Relaxed point defects in Cs2Tl2V2O7 (P-3m1)

Each is one defect in a periodic cell, named by the atoms that it adds and removes. Nearby atoms may have rearranged, and its site needn't be the most stable one. Unless it was free, the lattice is the bulk crystal's, which may come from another functional.

One O vacancy (Cs8O27Tl8V8, charge +2), loosely relaxed in r2SCAN:
51
Lattice="-6.0794 0 8.2872 -6.0794 0 -8.2872 -6.0794 -10.5298 0" pbc="T T T"
V -9.156 -5.274 -6.539
V -12.182 -10.501 -6.438
O -10.586 -6.043 -5.973
O -9.115 -3.671 -5.997
O -12.223 -8.879 -5.867
O -7.479 -0.809 -5.919
Cs -6.098 -3.492 -4.967
Cs -9.118 -8.785 -4.899
Cs -12.139 -7.055 -3.308
Cs -9.091 -1.756 -3.268
O -9.117 -6.873 -2.448
O -7.705 -4.461 -2.45
O -4.437 -4.436 -2.405
O -10.816 -9.685 -2.269
O -7.506 -9.709 -2.297
O -10.508 -4.45 -2.345
O -6.119 -1.575 -2.318
O -13.618 -9.694 -2.227
V -9.092 -5.268 -1.929
V -12.2 -10.511 -1.73
Tl -15.27 -8.671 -0.826
Tl -6.043 -3.494 -0.793
Tl -9.144 -8.753 -0.748
Tl -12.215 -3.51 -0.747
O -9 -5.333 -0.072
O -6.093 -10.424 0.056
O -6.099 -0.028 0.066
Tl -12.325 -7.166 0.715
Tl -5.858 -7.206 0.751
Tl -3.061 -1.73 0.764
Tl -9.108 -1.595 0.763
V -9.017 -5.358 1.635
V -6.09 -0.014 1.86
O -10.334 -6.153 2.215
O -13.85 -6.098 2.291
O -8.941 -3.841 2.261
O -12.159 -8.922 2.385
O -10.771 -0.768 2.366
O -7.487 -0.822 2.406
O -4.691 -0.813 2.402
Cs -9.165 -8.927 3.442
Cs -5.975 -3.399 3.456
Cs -12.166 -7.03 4.873
Cs -9.149 -1.717 4.979
O -9.131 -6.857 5.837
O -7.725 -4.452 5.916
O -10.791 -9.695 5.973
O -6.1 -1.59 6.028
V -9.133 -5.255 6.43
V -12.185 -10.499 6.54
O -9.178 -5.317 8.233

One Cs vacancy (Cs7O28Tl8V8, charge -1), loosely relaxed in r2SCAN:
51
Lattice="-6.0794 0 8.2872 -6.0794 0 -8.2872 -6.0794 -10.5298 0" pbc="T T T"
V -9.081 -5.256 -6.547
V -6.078 -0.054 -6.53
O -12.157 -8.953 -6.062
O -10.495 -6.071 -6.086
O -9.099 -3.662 -5.949
O -7.476 -0.829 -5.949
Cs -6.078 -3.519 -4.901
Cs -9.392 -8.628 -4.794
Cs -9.138 -1.724 -3.393
O -9.051 -6.853 -2.353
O -10.472 -4.395 -2.421
O -13.571 -9.789 -2.269
O -10.742 -9.787 -2.26
O -7.479 -9.717 -2.323
O -7.691 -4.431 -2.342
O -4.469 -4.433 -2.335
O -6.078 -1.64 -2.281
V -9.11 -5.231 -1.85
V -6.078 -0.031 -1.726
Tl -15.175 -8.722 -0.761
Tl -9.139 -8.718 -0.756
Tl -12.16 -3.544 -0.848
Tl -6.081 -3.52 -0.728
O -15.111 -5.202 -0.052
O -9.192 -5.196 -0.054
O -12.157 -0.126 -0.033
O -6.087 -0.032 0.077
Tl -12.157 -7.107 0.731
Tl -6.079 -7.044 0.693
Tl -9.065 -1.744 0.782
Tl -3.087 -1.748 0.78
V -9.151 -5.256 1.739
V -6.081 -0.017 1.882
O -7.739 -6.073 2.204
O -13.787 -6.082 2.31
O -10.529 -6.076 2.304
O -9.134 -3.662 2.338
O -10.759 -0.83 2.339
O -12.155 -8.928 2.398
O -7.483 -0.823 2.41
O -4.675 -0.823 2.401
Cs -6.078 -3.777 3.422
Cs -8.85 -8.626 3.489
Cs -12.155 -7.073 4.874
Cs -9.101 -1.723 4.896
O -9.187 -6.856 5.933
O -7.768 -4.399 5.862
O -6.083 -1.607 5.862
O -10.757 -9.723 5.962
V -9.128 -5.235 6.44
V -6.079 -0.017 6.461

One V vacancy (Cs8O28Tl8V7, charge -5), loosely relaxed in r2SCAN:
51
Lattice="-6.0794 0 8.2872 -6.0794 0 -8.2872 -6.0794 -10.5298 0" pbc="T T T"
V -9.086 -5.282 -6.485
O -10.486 -6.037 -5.952
O -9.13 -3.703 -5.919
O -7.859 -1.036 -5.658
O -12.156 -8.452 -5.605
Cs -9.409 -8.955 -5.026
Cs -6.076 -3.14 -5.016
Cs -12.162 -7.001 -3.298
Cs -9.119 -1.774 -3.305
O -7.512 -9.678 -2.578
O -9.12 -6.866 -2.364
O -10.515 -4.46 -2.391
O -13.551 -9.704 -2.263
O -10.755 -9.703 -2.261
O -7.718 -4.461 -2.312
O -4.45 -4.461 -2.307
O -6.076 -1.606 -2.256
V -9.132 -5.263 -1.805
V -12.153 -10.511 -1.734
Tl -12.16 -3.228 -0.852
Tl -15.441 -8.87 -0.819
Tl -8.872 -8.867 -0.815
Tl -6.085 -3.505 -0.678
O -12.156 -10.477 0.047
O -15.122 -5.287 -0.015
O -9.201 -5.285 -0.02
Tl -12.158 -7.073 0.813
Tl -2.701 -1.557 0.847
Tl -6.077 -7.476 0.856
Tl -9.462 -1.554 0.852
V -9.15 -5.283 1.797
V -12.157 -10.52 1.854
O -7.749 -6.039 2.327
O -12.154 -8.891 2.405
O -13.762 -6.1 2.361
O -10.552 -6.1 2.359
O -9.103 -3.705 2.366
O -7.433 -0.829 2.382
O -4.724 -0.833 2.379
O -10.378 -1.036 2.63
Cs -8.825 -8.953 3.26
Cs -6.079 -3.526 3.254
Cs -12.159 -6.985 4.843
Cs -9.118 -1.776 4.982
O -10.725 -9.677 5.704
O -6.08 -1.641 5.663
O -9.125 -6.865 5.923
O -7.733 -4.461 5.9
V -12.156 -10.516 6.233
V -9.115 -5.264 6.487
O -6.075 -0.019 7.897

One Tl vacancy (Cs8O28Tl7V8, charge -1), relaxed in r2SCAN:
51
Lattice="-6.0794 0 8.2872 -6.0794 0 -8.2872 -6.0794 -10.5298 0" pbc="T T T"
V -9.088 -5.266 -6.472
V -6.076 -0.033 -6.478
O -9.079 -3.633 -5.952
O -7.486 -0.856 -5.956
O -12.153 -9.028 -5.845
O -10.42 -6.03 -5.841
Cs -9.155 -8.754 -4.984
Cs -6.079 -3.514 -4.921
Cs -12.155 -7.022 -3.465
Cs -9.131 -1.753 -3.393
O -13.557 -9.724 -2.364
O -10.759 -9.723 -2.362
O -10.52 -4.455 -2.359
O -6.077 -1.607 -2.36
O -7.474 -9.713 -2.349
O -9.114 -6.872 -2.34
O -7.721 -4.454 -2.326
O -4.443 -4.465 -2.321
V -12.158 -10.523 -1.82
V -9.126 -5.26 -1.795
Tl -15.2 -8.759 -0.764
Tl -9.108 -8.761 -0.764
Tl -12.159 -3.496 -0.79
Tl -6.078 -3.506 -0.75
O -12.156 -10.523 -0.019
O -15.168 -5.285 -0.009
O -9.147 -5.25 -0.007
Tl -3.007 -1.788 0.749
Tl -12.153 -6.994 0.755
Tl -9.143 -1.79 0.75
V -9.144 -5.255 1.817
V -6.076 -0.004 1.782
O -12.154 -8.925 2.329
O -10.562 -6.057 2.348
O -10.746 -0.859 2.327
O -7.476 -0.81 2.314
O -4.677 -0.812 2.314
O -13.749 -6.066 2.351
O -7.812 -6.029 2.437
O -9.146 -3.626 2.351
Cs -9.075 -8.748 3.3
Cs -6.075 -3.559 3.297
Cs -12.157 -7.03 4.937
Cs -9.102 -1.755 4.895
O -10.757 -9.724 5.946
O -9.116 -6.876 5.933
O -7.725 -4.451 5.932
O -6.083 -1.604 5.914
V -12.159 -10.526 6.486
V -9.113 -5.267 6.492
O -6.085 -0.018 8.271

One interstitial O atom (Cs8O29Tl8V8, charge -2), loosely relaxed in r2SCAN:
53
Lattice="-6.0794 0 8.2872 -6.0794 0 -8.2872 -6.0794 -10.5298 0" pbc="T T T"
V -9.086 -5.311 -6.554
V -11.948 -10.469 -6.441
O -7.408 -0.82 -6.115
O -10.453 -6.125 -5.954
O -9.096 -3.703 -6.019
O -12.28 -8.989 -5.606
O -4.794 -1.008 -5.601
Cs -6.109 -3.502 -4.955
Cs -9.101 -8.778 -4.924
Cs -9.123 -1.719 -3.39
Cs -12.148 -7.034 -3.337
O -7.5 -9.685 -2.511
O -13.527 -9.821 -2.435
O -9.12 -6.849 -2.351
O -7.711 -4.452 -2.352
O -10.501 -4.432 -2.38
O -4.449 -4.424 -2.368
O -10.745 -9.757 -2.322
O -6.05 -1.675 -2.3
V -9.117 -5.242 -1.801
V -6.07 -0.044 -1.812
Tl -9.009 -8.825 -0.811
Tl -12.144 -3.388 -0.821
Tl -15.093 -8.701 -0.685
Tl -6.068 -3.545 -0.721
O -15.197 -5.359 -0.072
O -0.482 -0.125 -0.124
O -12.229 -10.497 -0.007
O -9.131 -5.229 -0.01
Tl -12.074 -7.042 0.721
Tl -2.852 -1.677 0.7
Tl -5.923 -7.386 0.801
Tl -9.293 -1.532 0.825
O -16.643 -9.757 0.879
V -12.15 -10.523 1.79
V -9.081 -5.281 1.805
O -12.105 -8.909 2.341
O -13.742 -6.081 2.273
O -7.688 -6.102 2.312
O -4.672 -0.816 2.289
O -10.482 -6.095 2.351
O -9.054 -3.697 2.395
O -7.462 -0.775 2.372
Cs -9.072 -8.828 3.325
Cs -6.059 -3.52 3.298
Cs -12.124 -7.052 4.907
Cs -9.113 -1.769 4.928
O -9.117 -6.791 5.763
O -6.047 -1.606 5.842
O -7.712 -4.408 5.906
O -10.796 -9.681 6.139
V -9.113 -5.234 6.413
V -12.245 -10.528 6.478

One interstitial Tl atom (Cs8O28Tl9V8, charge +3), loosely relaxed in r2SCAN:
53
Lattice="-6.0794 0 8.2872 -6.0794 0 -8.2872 -6.0794 -10.5298 0" pbc="T T T"
O -9.121 -5.267 -8.237
V -12.125 -10.521 -6.512
V -9.119 -5.234 -6.415
O -7.408 -0.803 -5.971
O -12.06 -8.946 -5.932
O -10.512 -6.041 -5.876
O -9.117 -3.619 -5.902
Cs -6.074 -3.508 -4.891
Cs -9.117 -8.489 -4.55
Cs -9.118 -1.779 -3.41
Cs -12.18 -6.922 -3.348
O -13.595 -9.633 -2.397
O -6.076 -1.52 -2.365
O -10.773 -9.66 -2.299
O -7.467 -9.661 -2.299
O -10.516 -4.414 -2.272
O -7.725 -4.411 -2.275
O -9.119 -6.842 -2.214
O -4.416 -4.379 -2.243
V -12.171 -10.458 -1.814
V -9.12 -5.218 -1.74
Tl -15.198 -8.647 -1.276
Tl -9.12 -8.745 -0.652
Tl -12.173 -3.408 -0.743
Tl -6.067 -3.409 -0.748
O -18.168 -10.453 -0.019
O -12.229 -10.468 -0.023
O -9.118 -5.154 0.09
Tl -9.108 -2.652 0.572
Tl -3.044 -1.818 0.736
Tl -12.242 -7.004 0.769
Tl -5.988 -7.008 0.774
Tl -15.202 -10.257 0.941
V -12.194 -10.522 1.771
V -9.119 -5.446 1.878
O -10.621 -0.799 2.207
O -7.622 -0.79 2.21
O -12.246 -8.944 2.344
O -10.516 -6.275 2.335
O -7.724 -6.283 2.33
O -4.757 -0.81 2.318
O -13.804 -6.042 2.407
O -9.112 -3.853 2.535
Cs -9.122 -8.873 3.234
Cs -6.081 -3.51 3.401
Cs -12.14 -6.918 4.936
Cs -9.118 -1.699 4.922
O -10.724 -9.627 5.889
O -9.118 -6.849 5.928
O -6.08 -1.516 5.931
O -7.749 -4.378 6.045
V -12.146 -10.452 6.476
V -9.122 -5.19 6.575

V in place of one Tl atom (Cs8O28Tl7V9, charge +4), loosely relaxed in r2SCAN:
52
Lattice="-6.0794 0 8.2872 -6.0794 0 -8.2872 -6.0794 -10.5298 0" pbc="T T T"
V -12.17 -10.503 -6.62
V -9.16 -5.283 -6.638
O -10.806 -6.217 -6.33
O -12.191 -8.634 -6.228
O -9.2 -3.749 -6.016
O -7.442 -0.711 -6.008
Cs -6.086 -3.485 -4.958
Cs -9.074 -8.822 -4.834
Cs -9.053 -1.748 -3.305
Cs -12.142 -7.085 -3.123
O -7.473 -9.735 -2.391
O -9.124 -6.872 -2.382
O -10.518 -4.466 -2.442
O -4.424 -4.455 -2.422
O -7.722 -4.439 -2.404
O -13.513 -9.702 -2.167
O -6.044 -1.608 -2.175
O -10.723 -9.689 -2.101
V -9.129 -5.241 -1.895
V -6.052 0.001 -1.599
Tl -6.061 -3.611 -0.871
Tl -15.286 -8.738 -0.813
Tl -8.951 -8.705 -0.838
Tl -12.16 -3.503 -0.796
O -9.165 -5.216 -0.063
O -6.103 -0.03 0.179
Tl -8.96 -1.668 0.743
Tl -3.21 -1.671 0.735
Tl -12.171 -7.205 0.765
V -6.134 -7.035 1.504
V -9.113 -5.269 1.673
V -6.085 -0.007 1.973
O -7.504 -6.224 2.069
O -13.94 -6.096 2.279
O -10.431 -6.07 2.278
O -9.07 -3.736 2.294
O -10.813 -0.694 2.287
O -12.164 -8.912 2.488
O -7.492 -0.807 2.495
O -4.673 -0.806 2.483
Cs -6.08 -3.433 3.423
Cs -9.179 -8.824 3.459
Cs -12.151 -6.993 4.934
Cs -9.164 -1.755 4.978
O -7.702 -4.472 5.835
O -10.741 -9.751 5.905
O -9.09 -6.879 5.89
O -6.073 -1.63 5.862
V -9.092 -5.253 6.377
V -6.068 -0.034 6.389
O -9.05 -5.221 8.208
O -6.081 -0.059 8.222
